Relaxed structures from a DFT study of the etch step (*O)3Si(SH) + HF(g) + H2O(g) → (*O)3SiF + H2O(g) + H2S(g) (HF replacing SH, with H2O as the proton's relay) on α-cristobalite SiO2(101) with 4.9 single silanols per nm²

They can include metastable forms, forms that only their symmetry keeps from distorting, and reference structures, such as a clean host or a free molecule. Many lattices were held, and may come from another functional. Learned potentials proposed many of the starting structures, and made any amorphous part.

A slab (1 F, 19 H, 64 O, 1 S and 32 Si atoms), relaxed in r2SCAN+rVV10 with the first 40 atoms held:
117
Lattice="12.8567 0 0 -2.0524 12.6918 0 0 0 25" pbc="T T F"
H 7.08 2.814 6
H 3.353 5.987 6
H -0.375 9.16 6
H 8.755 12.333 6
H 1.73 0.184 6.474
H 10.859 3.357 6.474
H 7.132 6.53 6.474
H 3.405 9.703 6.474
O 5.86 1.102 7.332
O 2.133 4.275 7.332
O 11.262 7.448 7.332
O 7.535 10.621 7.332
Si 6.589 2.542 7.355
Si 2.862 5.715 7.355
Si -0.866 8.888 7.355
Si 8.264 12.061 7.355
Si 2.254 0.295 7.843
O 9.267 0.518 7.774
Si 11.383 3.467 7.843
O 5.539 3.691 7.774
Si 7.656 6.64 7.843
O 1.812 6.864 7.774
Si 3.929 9.813 7.843
O 10.941 10.037 7.774
O 0 2.816 7.898
O 9.129 5.989 7.898
O 5.402 9.162 7.898
O 1.675 12.335 7.898
Si 5.232 0.017 8.345
O 2.383 1.84 8.29
Si 1.505 3.19 8.345
O 11.512 5.013 8.29
Si 10.634 6.363 8.345
O 7.785 8.186 8.29
Si 6.907 9.536 8.345
O 4.058 11.358 8.29
O 7.806 2.577 8.414
O 4.078 5.75 8.414
O 0.351 8.923 8.414
O 9.481 12.096 8.414
Si 9.106 1.722 8.848
Si 5.374 4.892 8.846
O 10.41 2.675 8.867
O 6.681 5.843 8.868
Si 1.652 8.066 8.854
O 2.954 9.023 8.865
Si 10.777 11.238 8.851
O -0.772 12.188 8.867
O 5.284 0.638 9.832
O 1.535 3.81 9.838
O 10.686 6.986 9.831
O 6.914 10.172 9.832
O 8.913 1.151 10.347
O 5.139 4.293 10.325
O 10.541 10.67 10.345
O 1.47 7.505 10.356
O 1.776 11.649 11.238
Si 4.617 0.369 11.269
O 0.136 2.103 11.254
Si 0.9 3.534 11.295
O 9.261 5.307 11.257
Si 10.056 6.717 11.289
O 5.557 8.463 11.284
Si 6.311 9.891 11.301
O 3.6 1.572 11.605
O 9.033 7.92 11.624
O -0.118 4.729 11.666
O 5.273 11.078 11.69
Si 5.698 4.464 11.832
Si 9.442 1.351 11.863
O 7.165 3.799 11.946
Si 1.986 7.681 11.884
Si 11.083 10.822 11.862
O -0.301 10.174 11.974
O 10.897 0.69 12.055
O 3.458 7.049 12.067
O 5.84 6.019 12.233
O 9.559 2.903 12.288
Si 8.669 4.257 12.333
O 2.095 9.242 12.307
Si 1.215 10.591 12.338
O -1.625 12.378 12.293
O 5.777 0.37 12.406
Si 12.434 1.063 12.37
O 2.063 3.509 12.422
O 11.213 6.709 12.413
Si 5.001 7.395 12.381
O 7.5 9.927 12.392
O 8.393 0.578 12.829
Si 3.411 2.692 12.764
O 4.69 3.68 12.828
Si -0.301 5.88 12.803
O 0.953 6.894 12.835
Si 8.801 9.041 12.77
Si 5.085 12.264 12.772
O 10.077 10.035 12.851
O 12.531 1.73 13.849
O 8.754 4.987 13.781
O 1.38 11.231 13.828
O 5.139 8.002 13.875
H 1.029 12.118 13.975
H 0.551 1.901 14.211
O 3.185 1.947 14.193
H 6.028 8.176 14.209
O 8.458 8.324 14.187
O -0.411 5.241 14.283
H 8.785 7.423 14.307
H 11.86 4.487 14.396
H 8.255 4.541 14.486
H 3.741 10.911 14.524
H 3.978 1.848 14.752
S 4.914 11.531 14.766
H 5.986 0.73 15.341
H 6.555 2.79 15.454
F 7.168 3.533 15.469
O 5.562 1.577 15.635
H 5.423 1.471 16.584

A slab (1 F, 19 H, 64 O, 1 S and 32 Si atoms), relaxed in r2SCAN+rVV10 with the first 40 atoms held:
117
Lattice="12.8567 0 0 -2.0524 12.6918 0 0 0 25" pbc="T T F"
H 7.08 2.814 6
H 3.353 5.987 6
H -0.375 9.16 6
H 8.755 12.333 6
H 1.73 0.184 6.474
H 10.859 3.357 6.474
H 7.132 6.53 6.474
H 3.405 9.703 6.474
O 5.86 1.102 7.332
O 2.133 4.275 7.332
O 11.262 7.448 7.332
O 7.535 10.621 7.332
Si 6.589 2.542 7.355
Si 2.862 5.715 7.355
Si -0.866 8.888 7.355
Si 8.264 12.061 7.355
Si 2.254 0.295 7.843
O 9.267 0.518 7.774
Si 11.383 3.467 7.843
O 5.539 3.691 7.774
Si 7.656 6.64 7.843
O 1.812 6.864 7.774
Si 3.929 9.813 7.843
O 10.941 10.037 7.774
O 0 2.816 7.898
O 9.129 5.989 7.898
O 5.402 9.162 7.898
O 1.675 12.335 7.898
Si 5.232 0.017 8.345
O 2.383 1.84 8.29
Si 1.505 3.19 8.345
O 11.512 5.013 8.29
Si 10.634 6.363 8.345
O 7.785 8.186 8.29
Si 6.907 9.536 8.345
O 4.058 11.358 8.29
O 7.806 2.577 8.414
O 4.078 5.75 8.414
O 0.351 8.923 8.414
O 9.481 12.096 8.414
Si 9.104 1.721 8.841
O 10.411 2.671 8.867
Si 5.379 4.893 8.851
O 6.681 5.848 8.865
Si 1.648 8.064 8.854
O 2.952 9.02 8.867
Si 10.78 11.239 8.851
O -0.772 12.193 8.867
O 5.265 0.639 9.833
O 1.561 3.805 9.837
O 10.663 7.013 9.821
O 6.916 10.164 9.836
O 8.885 1.131 10.326
O 5.202 4.298 10.342
O 1.431 7.489 10.348
O 10.573 10.683 10.353
O 9.284 5.307 11.241
Si 4.641 0.382 11.292
O 0.168 2.121 11.283
Si 0.941 3.544 11.299
Si 10.037 6.74 11.28
O 5.51 8.487 11.283
Si 6.308 9.889 11.307
O 1.819 11.652 11.303
O 3.606 1.57 11.644
O -0.096 4.729 11.639
O 9.001 7.919 11.653
O 5.295 11.096 11.696
Si 9.463 1.332 11.821
Si 5.743 4.511 11.855
Si 1.972 7.635 11.869
Si -1.749 10.834 11.873
O 10.918 0.648 11.952
O 7.209 3.862 12.046
O 3.443 6.995 12
O -0.273 10.2 12.009
O 9.618 2.888 12.209
O 5.861 6.069 12.236
Si 12.43 1.062 12.345
Si 8.747 4.247 12.347
O 2.096 9.193 12.299
O -1.619 12.386 12.332
O 5.824 0.42 12.397
O 2.107 3.552 12.423
O 11.226 6.754 12.374
Si 4.965 7.411 12.382
O 7.496 9.913 12.4
Si 1.257 10.565 12.369
Si 5.116 12.298 12.75
O 8.441 0.583 12.825
Si 3.452 2.722 12.772
O 4.711 3.73 12.831
Si -0.335 5.873 12.764
O 0.952 6.847 12.847
Si 8.817 9.059 12.796
O 10.091 10.051 12.847
O 12.524 1.807 13.796
O 8.881 4.874 13.837
O 5.162 7.974 13.868
O 1.471 11.124 13.887
H 1.296 12.054 14.078
O 3.313 1.936 14.194
H 9.775 5.038 14.167
O -0.7 5.161 14.183
F 4.925 11.703 14.202
H -0.371 4.263 14.305
O 8.665 8.42 14.274
H 4.45 8.486 14.347
H 8.026 7.706 14.374
H 12.391 1.271 14.582
H 2.868 10 14.885
H 3.668 2.364 14.976
O 3.436 9.336 15.305
H 6.741 9.882 15.295
H 4.095 9.835 15.816
S 6.416 10.42 16.481
H 6.942 9.385 17.152

A slab (1 F, 19 H, 64 O, 1 S and 32 Si atoms), relaxed in r2SCAN+rVV10 with the first 40 atoms held:
117
Lattice="12.8567 0 0 -2.0524 12.6918 0 0 0 25" pbc="T T F"
H 7.08 2.814 6
H 3.353 5.987 6
H -0.375 9.16 6
H 8.755 12.333 6
H 1.73 0.184 6.474
H 10.859 3.357 6.474
H 7.132 6.53 6.474
H 3.405 9.703 6.474
O 5.86 1.102 7.332
O 2.133 4.275 7.332
O 11.262 7.448 7.332
O 7.535 10.621 7.332
Si 6.589 2.542 7.355
Si 2.862 5.715 7.355
Si -0.866 8.888 7.355
Si 8.264 12.061 7.355
Si 2.254 0.295 7.843
O 9.267 0.518 7.774
Si 11.383 3.467 7.843
O 5.539 3.691 7.774
Si 7.656 6.64 7.843
O 1.812 6.864 7.774
Si 3.929 9.813 7.843
O 10.941 10.037 7.774
O 0 2.816 7.898
O 9.129 5.989 7.898
O 5.402 9.162 7.898
O 1.675 12.335 7.898
Si 5.232 0.017 8.345
O 2.383 1.84 8.29
Si 1.505 3.19 8.345
O 11.512 5.013 8.29
Si 10.634 6.363 8.345
O 7.785 8.186 8.29
Si 6.907 9.536 8.345
O 4.058 11.358 8.29
O 7.806 2.577 8.414
O 4.078 5.75 8.414
O 0.351 8.923 8.414
O 9.481 12.096 8.414
Si 9.103 1.72 8.847
Si 10.779 11.239 8.849
O 10.409 2.672 8.867
Si 5.381 4.892 8.851
O 6.68 5.852 8.865
Si 1.65 8.065 8.854
O 2.955 9.019 8.866
O -0.772 12.191 8.867
O 5.242 0.649 9.83
O 1.553 3.812 9.832
O 10.658 7.01 9.826
O 6.925 10.181 9.827
O 8.883 1.133 10.335
O 5.218 4.303 10.346
O 10.565 10.66 10.341
O 1.45 7.489 10.351
O 9.283 5.286 11.233
O 5.513 8.488 11.242
Si 4.626 0.405 11.3
O 0.144 2.136 11.279
Si 0.926 3.552 11.293
Si 10.037 6.716 11.282
Si 6.289 9.905 11.278
O 1.835 11.657 11.316
O -0.104 4.754 11.619
O 3.604 1.596 11.668
O 8.988 7.885 11.676
O 5.262 11.091 11.67
Si 9.453 1.311 11.839
Si 5.735 4.501 11.87
Si 1.966 7.668 11.878
Si -1.747 10.844 11.856
O 10.911 0.642 11.967
O -0.28 10.197 12.003
O 7.209 3.883 12.093
O 3.442 7.035 12.053
O 9.597 2.866 12.242
O 5.856 6.071 12.241
Si 4.977 7.417 12.342
O 2.1 9.224 12.288
O -1.624 12.394 12.279
O 5.84 0.452 12.375
Si 12.426 1.072 12.356
O 2.087 3.578 12.416
Si 8.756 4.241 12.363
O 11.209 6.75 12.394
O 7.471 9.923 12.383
Si 1.237 10.591 12.388
Si 8.796 9.077 12.747
O 8.432 0.542 12.837
Si 3.425 2.745 12.809
O 4.696 3.741 12.835
Si -0.332 5.878 12.762
O 0.94 6.873 12.846
O 10.08 10.045 12.822
Si 5.086 12.271 12.765
O 12.553 1.775 13.809
O 8.97 4.904 13.834
O 5.132 8.078 13.828
O 1.263 11.213 13.881
H 9.875 4.863 14.178
O -0.693 5.164 14.18
H 6.003 7.991 14.237
O 8.454 8.481 14.24
H 4.752 10.144 14.244
O 3.317 2.118 14.292
H 2.118 11.37 14.303
H -0.29 4.305 14.357
H 2.577 1.531 14.478
H 8.936 7.699 14.531
H 12.24 1.215 14.552
S 4.753 11.419 14.697
H 8.183 10.087 15.313
H 7.079 11.185 15.33
F 11.739 0.024 15.614
H 8.991 12.016 15.596
O 7.965 10.965 15.666

A slab (1 F, 19 H, 64 O, 1 S and 32 Si atoms), relaxed in r2SCAN+rVV10 with the first 40 atoms held:
117
Lattice="12.8567 0 0 -2.0524 12.6918 0 0 0 25" pbc="T T F"
H 7.08 2.814 6
H 3.353 5.987 6
H -0.375 9.16 6
H 8.755 12.333 6
H 1.73 0.184 6.474
H 10.859 3.357 6.474
H 7.132 6.53 6.474
H 3.405 9.703 6.474
O 5.86 1.102 7.332
O 2.133 4.275 7.332
O 11.262 7.448 7.332
O 7.535 10.621 7.332
Si 6.589 2.542 7.355
Si 2.862 5.715 7.355
Si -0.866 8.888 7.355
Si 8.264 12.061 7.355
Si 2.254 0.295 7.843
O 9.267 0.518 7.774
Si 11.383 3.467 7.843
O 5.539 3.691 7.774
Si 7.656 6.64 7.843
O 1.812 6.864 7.774
Si 3.929 9.813 7.843
O 10.941 10.037 7.774
O 0 2.816 7.898
O 9.129 5.989 7.898
O 5.402 9.162 7.898
O 1.675 12.335 7.898
Si 5.232 0.017 8.345
O 2.383 1.84 8.29
Si 1.505 3.19 8.345
O 11.512 5.013 8.29
Si 10.634 6.363 8.345
O 7.785 8.186 8.29
Si 6.907 9.536 8.345
O 4.058 11.358 8.29
O 7.806 2.577 8.414
O 4.078 5.75 8.414
O 0.351 8.923 8.414
O 9.481 12.096 8.414
Si 9.104 1.721 8.848
Si 10.781 11.239 8.849
O 10.41 2.672 8.867
Si 5.38 4.892 8.852
O 6.68 5.852 8.866
Si 1.646 8.064 8.852
O 2.955 9.013 8.868
O -0.772 12.193 8.867
O 5.249 0.647 9.832
O 1.564 3.816 9.828
O 10.661 7.015 9.822
O 6.928 10.15 9.841
O 8.884 1.147 10.341
O 1.409 7.485 10.341
O 10.577 10.665 10.342
O 5.212 4.312 10.35
O 9.29 5.283 11.213
Si 4.645 0.379 11.303
O 0.16 2.124 11.258
Si 0.938 3.541 11.286
Si 10.045 6.713 11.278
O 5.517 8.495 11.323
Si 6.327 9.896 11.312
O 1.882 11.618 11.308
O -0.101 4.732 11.617
O 3.602 1.55 11.683
O 8.996 7.876 11.683
O 5.31 11.096 11.688
Si 9.462 1.326 11.842
Si 5.726 4.489 11.876
Si 1.949 7.633 11.858
Si -1.729 10.849 11.855
O 10.92 0.653 11.958
O 3.421 6.968 11.963
O -0.259 10.204 11.994
O 7.209 3.888 12.08
Si 12.437 1.073 12.345
O 9.602 2.881 12.255
O 5.819 6.052 12.294
Si 4.928 7.394 12.345
O 2.106 9.182 12.292
O -1.608 12.4 12.279
O 5.858 0.439 12.379
O 2.1 3.558 12.407
Si 8.754 4.253 12.352
O 11.222 6.734 12.384
O 7.513 9.906 12.407
Si 1.264 10.565 12.382
O 8.446 0.563 12.849
Si 3.426 2.711 12.81
O 4.703 3.7 12.836
Si -0.334 5.85 12.762
Si 8.844 9.059 12.776
O 10.106 10.054 12.821
Si 5.114 12.275 12.777
O 0.947 6.838 12.85
O 12.559 1.793 13.793
O 8.941 4.95 13.814
O 5.024 8.087 13.824
O 1.303 11.193 13.874
H 9.843 4.942 14.168
O -0.694 5.126 14.174
O 3.307 2.103 14.301
H -0.351 4.232 14.306
O 8.664 8.454 14.281
H 4.82 10.148 14.25
H 2.165 11.343 14.286
H 8.56 7.501 14.377
H 12.245 1.225 14.528
H 2.599 1.475 14.472
H 4.784 7.551 14.585
S 4.792 11.42 14.71
H 7.135 11.058 15.327
H 8.236 9.955 15.359
H 9.017 11.896 15.527
F 9.696 12.616 15.485
O 8.015 10.847 15.681

A slab (1 F, 19 H, 64 O, 1 S and 32 Si atoms), relaxed in r2SCAN+rVV10 with the first 40 atoms held:
117
Lattice="12.8567 0 0 -2.0524 12.6918 0 0 0 25" pbc="T T F"
H 7.08 2.814 6
H 3.353 5.987 6
H -0.375 9.16 6
H 8.755 12.333 6
H 1.73 0.184 6.474
H 10.859 3.357 6.474
H 7.132 6.53 6.474
H 3.405 9.703 6.474
O 5.86 1.102 7.332
O 2.133 4.275 7.332
O 11.262 7.448 7.332
O 7.535 10.621 7.332
Si 6.589 2.542 7.355
Si 2.862 5.715 7.355
Si -0.866 8.888 7.355
Si 8.264 12.061 7.355
Si 2.254 0.295 7.843
O 9.267 0.518 7.774
Si 11.383 3.467 7.843
O 5.539 3.691 7.774
Si 7.656 6.64 7.843
O 1.812 6.864 7.774
Si 3.929 9.813 7.843
O 10.941 10.037 7.774
O 0 2.816 7.898
O 9.129 5.989 7.898
O 5.402 9.162 7.898
O 1.675 12.335 7.898
Si 5.232 0.017 8.345
O 2.383 1.84 8.29
Si 1.505 3.19 8.345
O 11.512 5.013 8.29
Si 10.634 6.363 8.345
O 7.785 8.186 8.29
Si 6.907 9.536 8.345
O 4.058 11.358 8.29
O 7.806 2.577 8.414
O 4.078 5.75 8.414
O 0.351 8.923 8.414
O 9.481 12.096 8.414
Si 9.104 1.72 8.847
Si 10.781 11.24 8.848
O 10.41 2.672 8.867
Si 5.379 4.892 8.851
O 6.68 5.851 8.866
Si 1.647 8.063 8.852
O 2.955 9.016 8.868
O -0.771 12.193 8.867
O 5.25 0.651 9.829
O 1.565 3.818 9.828
O 10.662 7.014 9.822
O 6.919 10.158 9.839
O 8.89 1.139 10.338
O 5.203 4.31 10.348
O 1.426 7.475 10.34
O 10.576 10.664 10.341
O 9.308 5.281 11.228
Si 4.65 0.382 11.302
O 0.18 2.123 11.268
Si 0.949 3.544 11.29
Si 10.057 6.714 11.284
O 5.547 8.47 11.304
Si 6.332 9.882 11.315
O 1.893 11.619 11.309
O -0.09 4.731 11.628
O 3.605 1.548 11.686
O 9.008 7.876 11.691
O 5.304 11.066 11.724
Si 9.478 1.32 11.835
Si -1.715 10.846 11.848
Si 5.737 4.481 11.867
Si 1.971 7.627 11.856
O 10.936 0.647 11.95
O 7.219 3.868 12.044
O 3.442 6.966 11.977
O -0.246 10.198 11.973
O 9.615 2.873 12.249
Si 12.451 1.067 12.346
Si 8.757 4.241 12.348
O 5.838 6.039 12.292
O 2.124 9.18 12.275
O -1.59 12.396 12.275
O 5.873 0.449 12.367
O 2.118 3.566 12.404
O 11.24 6.74 12.381
Si 4.955 7.389 12.351
O 7.529 9.903 12.398
Si 1.275 10.555 12.372
O 8.466 0.549 12.842
Si 3.437 2.713 12.81
O 4.724 3.688 12.837
Si -0.319 5.857 12.768
Si 8.862 9.065 12.777
O 10.125 10.058 12.824
Si 5.122 12.28 12.772
O 0.965 6.84 12.85
O -0.287 1.773 13.801
O 8.901 4.915 13.822
O 5.087 8.1 13.809
O 1.313 11.17 13.87
H 9.799 4.967 14.18
O -0.679 5.143 14.185
O 3.311 2.106 14.302
H -0.338 4.25 14.323
O 8.721 8.481 14.295
H 2.178 11.239 14.297
H 8.324 7.61 14.401
H 12.201 1.232 14.532
H 2.573 1.513 14.476
H 4.726 7.651 14.578
S 4.784 11.406 14.694
H 8.284 9.986 15.339
H 7.106 11 15.295
H 4.673 12.608 15.289
F 11.538 0.104 15.59
H 8.898 12 15.576
O 7.991 10.855 15.669

A slab (1 F, 19 H, 64 O, 1 S and 32 Si atoms), relaxed in r2SCAN+rVV10 with the first 40 atoms held:
117
Lattice="12.8567 0 0 -2.0524 12.6918 0 0 0 25" pbc="T T F"
H 7.08 2.814 6
H 3.353 5.987 6
H -0.375 9.16 6
H 8.755 12.333 6
H 1.73 0.184 6.474
H 10.859 3.357 6.474
H 7.132 6.53 6.474
H 3.405 9.703 6.474
O 5.86 1.102 7.332
O 2.133 4.275 7.332
O 11.262 7.448 7.332
O 7.535 10.621 7.332
Si 6.589 2.542 7.355
Si 2.862 5.715 7.355
Si -0.866 8.888 7.355
Si 8.264 12.061 7.355
Si 2.254 0.295 7.843
O 9.267 0.518 7.774
Si 11.383 3.467 7.843
O 5.539 3.691 7.774
Si 7.656 6.64 7.843
O 1.812 6.864 7.774
Si 3.929 9.813 7.843
O 10.941 10.037 7.774
O 0 2.816 7.898
O 9.129 5.989 7.898
O 5.402 9.162 7.898
O 1.675 12.335 7.898
Si 5.232 0.017 8.345
O 2.383 1.84 8.29
Si 1.505 3.19 8.345
O 11.512 5.013 8.29
Si 10.634 6.363 8.345
O 7.785 8.186 8.29
Si 6.907 9.536 8.345
O 4.058 11.358 8.29
O 7.806 2.577 8.414
O 4.078 5.75 8.414
O 0.351 8.923 8.414
O 9.481 12.096 8.414
Si 9.109 1.722 8.847
Si 10.774 11.237 8.849
O 10.409 2.679 8.865
Si 5.377 4.889 8.857
O 6.679 5.847 8.866
Si 1.65 8.068 8.861
O 2.957 9.019 8.866
O -0.772 12.185 8.869
O 5.29 0.618 9.841
O 1.533 3.828 9.824
O 10.672 7.013 9.817
O 6.905 10.168 9.831
O 8.941 1.149 10.346
O 10.5 10.671 10.335
O 5.186 4.299 10.352
O 1.45 7.552 10.383
O 0.119 2.111 11.224
O 9.188 5.342 11.189
Si 9.991 6.748 11.249
Si 4.619 0.361 11.281
Si 0.884 3.541 11.269
O 5.489 8.501 11.293
Si 6.275 9.918 11.292
O 1.768 11.641 11.256
O 3.592 1.573 11.575
O -0.148 4.732 11.623
O 8.976 7.951 11.591
O 5.264 11.129 11.659
Si 9.433 1.391 11.869
Si 5.666 4.491 11.89
Si 1.909 7.71 11.933
O -0.349 10.171 11.938
Si 11.037 10.826 11.851
O 10.888 0.746 12.133
O 7.153 3.904 12.119
O 3.388 7.107 12.136
O 9.566 2.957 12.233
Si 8.694 4.312 12.346
O 5.751 6.056 12.271
O -1.655 12.381 12.275
O 5.752 0.356 12.442
Si 12.445 1.087 12.373
O 2.053 3.544 12.384
O 11.147 6.734 12.379
Si 4.939 7.445 12.404
O 1.992 9.258 12.426
O 7.458 9.946 12.389
Si 1.14 10.626 12.357
O 8.345 0.662 12.813
Si 3.371 2.673 12.75
O 4.642 3.671 12.845
Si -0.395 5.868 12.753
O 0.873 6.867 12.845
Si 8.752 9.055 12.758
O 10.035 10.039 12.847
Si 5.088 12.281 12.788
O -0.173 1.778 13.829
O 8.917 5.02 13.799
O 1.168 11.375 13.812
H 0.981 12.329 13.8
O 5.122 8.076 13.889
O 3.031 1.824 14.087
H 0.732 1.725 14.172
H 9.817 4.965 14.154
O -0.768 5.16 14.171
H 6.028 8.158 14.221
O 8.398 8.316 14.161
H -0.39 4.291 14.35
H 8.713 7.412 14.282
H 4.592 10.244 14.329
S 5.118 11.42 14.728
H 3.447 1.921 14.982
H 1.818 11.556 15.611
H 3.262 11.884 15.973
O 2.351 11.966 16.315
H 4.136 0.673 16.435
F 3.968 1.663 16.441

A slab (1 F, 15 H, 63 O and 32 Si atoms), relaxed in r2SCAN+rVV10 with the first 40 atoms held:
111
Lattice="12.8567 0 0 -2.0524 12.6918 0 0 0 25" pbc="T T F"
H 7.08 2.814 6
H 3.353 5.987 6
H -0.375 9.16 6
H 8.755 12.333 6
H 1.73 0.184 6.474
H 10.859 3.357 6.474
H 7.132 6.53 6.474
H 3.405 9.703 6.474
O 5.86 1.102 7.332
O 2.133 4.275 7.332
O 11.262 7.448 7.332
O 7.535 10.621 7.332
Si 6.589 2.542 7.355
Si 2.862 5.715 7.355
Si -0.866 8.888 7.355
Si 8.264 12.061 7.355
Si 2.254 0.295 7.843
O 9.267 0.518 7.774
Si 11.383 3.467 7.843
O 5.539 3.691 7.774
Si 7.656 6.64 7.843
O 1.812 6.864 7.774
Si 3.929 9.813 7.843
O 10.941 10.037 7.774
O 0 2.816 7.898
O 9.129 5.989 7.898
O 5.402 9.162 7.898
O 1.675 12.335 7.898
Si 5.232 0.017 8.345
O 2.383 1.84 8.29
Si 1.505 3.19 8.345
O 11.512 5.013 8.29
Si 10.634 6.363 8.345
O 7.785 8.186 8.29
Si 6.907 9.536 8.345
O 4.058 11.358 8.29
O 7.806 2.577 8.414
O 4.078 5.75 8.414
O 0.351 8.923 8.414
O 9.481 12.096 8.414
Si 9.107 1.72 8.847
Si 10.778 11.239 8.849
O 10.409 2.675 8.865
Si 5.378 4.893 8.851
O 6.68 5.848 8.867
Si 1.648 8.065 8.855
O 2.954 9.018 8.867
O -0.771 12.19 8.866
O 5.269 0.631 9.838
O 1.56 3.825 9.826
O 10.653 7.006 9.825
O 6.925 10.158 9.835
O 8.919 1.132 10.339
O 5.182 4.309 10.346
O 10.55 10.68 10.344
O 1.43 7.502 10.353
O 0.154 2.096 11.201
Si 4.643 0.353 11.295
Si 0.909 3.528 11.267
O 9.246 5.33 11.261
Si 10.025 6.75 11.289
O 5.503 8.496 11.296
Si 6.315 9.896 11.303
O 1.835 11.617 11.291
O 3.596 1.536 11.645
O -0.131 4.703 11.627
O 9.014 7.948 11.663
O 5.295 11.102 11.67
Si 9.462 1.349 11.849
Si 5.713 4.495 11.866
Si 1.949 7.641 11.881
Si -1.745 10.834 11.853
O 10.925 0.698 12.04
O 7.181 3.857 12.047
O 3.43 7.011 12.012
O -0.279 10.174 11.951
O 9.592 2.91 12.223
Si 12.464 1.068 12.333
O 5.82 6.051 12.277
O 2.072 9.187 12.349
O -1.586 12.393 12.282
O 5.815 0.397 12.414
O 2.07 3.518 12.399
Si 8.713 4.262 12.362
O 11.219 6.74 12.377
Si 4.954 7.409 12.371
O 7.488 9.917 12.406
Si 1.23 10.566 12.378
O 8.425 0.585 12.828
Si 3.417 2.698 12.754
O 4.679 3.698 12.832
Si -0.351 5.845 12.761
O 0.942 6.814 12.839
Si 8.822 9.085 12.812
O 10.095 10.078 12.845
Si 5.116 12.281 12.753
O -0.24 1.789 13.793
O 8.808 4.877 13.856
O 5.167 7.959 13.884
O 1.351 11.174 13.873
H 1.197 12.112 14.024
H 4.754 8.788 14.148
O 3.192 1.937 14.187
O -0.692 5.13 14.181
H 9.68 5.102 14.204
F 4.95 11.621 14.18
H 0.597 1.646 14.251
H -0.488 4.19 14.252
O 8.684 8.457 14.291
H 7.882 7.964 14.49
H 3.657 2.281 14.954

A slab (1 F, 15 H, 63 O and 32 Si atoms), relaxed in r2SCAN+rVV10 with the first 40 atoms held:
111
Lattice="12.8567 0 0 -2.0524 12.6918 0 0 0 25" pbc="T T F"
H 7.08 2.814 6
H 3.353 5.987 6
H -0.375 9.16 6
H 8.755 12.333 6
H 1.73 0.184 6.474
H 10.859 3.357 6.474
H 7.132 6.53 6.474
H 3.405 9.703 6.474
O 5.86 1.102 7.332
O 2.133 4.275 7.332
O 11.262 7.448 7.332
O 7.535 10.621 7.332
Si 6.589 2.542 7.355
Si 2.862 5.715 7.355
Si -0.866 8.888 7.355
Si 8.264 12.061 7.355
Si 2.254 0.295 7.843
O 9.267 0.518 7.774
Si 11.383 3.467 7.843
O 5.539 3.691 7.774
Si 7.656 6.64 7.843
O 1.812 6.864 7.774
Si 3.929 9.813 7.843
O 10.941 10.037 7.774
O 0 2.816 7.898
O 9.129 5.989 7.898
O 5.402 9.162 7.898
O 1.675 12.335 7.898
Si 5.232 0.017 8.345
O 2.383 1.84 8.29
Si 1.505 3.19 8.345
O 11.512 5.013 8.29
Si 10.634 6.363 8.345
O 7.785 8.186 8.29
Si 6.907 9.536 8.345
O 4.058 11.358 8.29
O 7.806 2.577 8.414
O 4.078 5.75 8.414
O 0.351 8.923 8.414
O 9.481 12.096 8.414
Si 9.104 1.72 8.843
Si 10.778 11.239 8.849
O 10.41 2.67 8.867
Si 5.379 4.893 8.85
O 6.681 5.85 8.866
Si 1.648 8.066 8.855
O 2.956 9.018 8.867
O -0.772 12.191 8.868
O 5.273 0.634 9.837
O 1.564 3.806 9.835
O 10.659 7.008 9.824
O 6.93 10.161 9.834
O 8.884 1.127 10.328
O 5.196 4.308 10.345
O 10.552 10.679 10.344
O 1.43 7.509 10.356
O 9.287 5.299 11.249
Si 4.654 0.357 11.296
O 0.166 2.11 11.265
Si 0.942 3.531 11.294
Si 10.04 6.732 11.288
O 5.517 8.486 11.287
Si 6.327 9.887 11.303
O 1.846 11.622 11.293
O -0.093 4.716 11.64
O 3.612 1.54 11.651
O 9.006 7.908 11.673
O 5.303 11.084 11.683
Si 9.462 1.321 11.825
O 10.92 0.641 11.95
Si 5.735 4.495 11.861
Si 1.96 7.652 11.881
O -0.27 10.179 11.945
Si -1.744 10.822 11.855
O 7.206 3.859 12.041
O 3.438 7.014 12.002
O 9.611 2.876 12.217
Si 12.436 1.049 12.331
O 5.838 6.052 12.272
O -1.611 12.375 12.313
O 5.834 0.396 12.407
O 2.109 3.53 12.415
Si 8.745 4.239 12.353
O 11.232 6.738 12.378
Si 4.964 7.404 12.364
O 2.084 9.197 12.352
O 7.503 9.899 12.403
Si 1.236 10.575 12.38
O 8.446 0.562 12.829
Si 3.449 2.694 12.772
O 4.709 3.703 12.831
Si -0.33 5.857 12.768
O 0.956 6.835 12.849
Si 8.829 9.056 12.811
O 10.107 10.044 12.841
Si 5.125 12.27 12.757
O 12.542 1.799 13.779
O 8.863 4.858 13.845
O 5.17 7.954 13.878
O 1.344 11.187 13.874
H 1.2 12.129 14.02
H 4.751 8.778 14.143
O 3.295 1.921 14.198
H 9.749 5.047 14.182
O -0.678 5.142 14.188
F 4.954 11.623 14.188
H -0.374 4.233 14.293
O 8.697 8.445 14.299
H 7.95 7.865 14.475
H 12.467 1.255 14.567
H 3.678 2.333 14.975
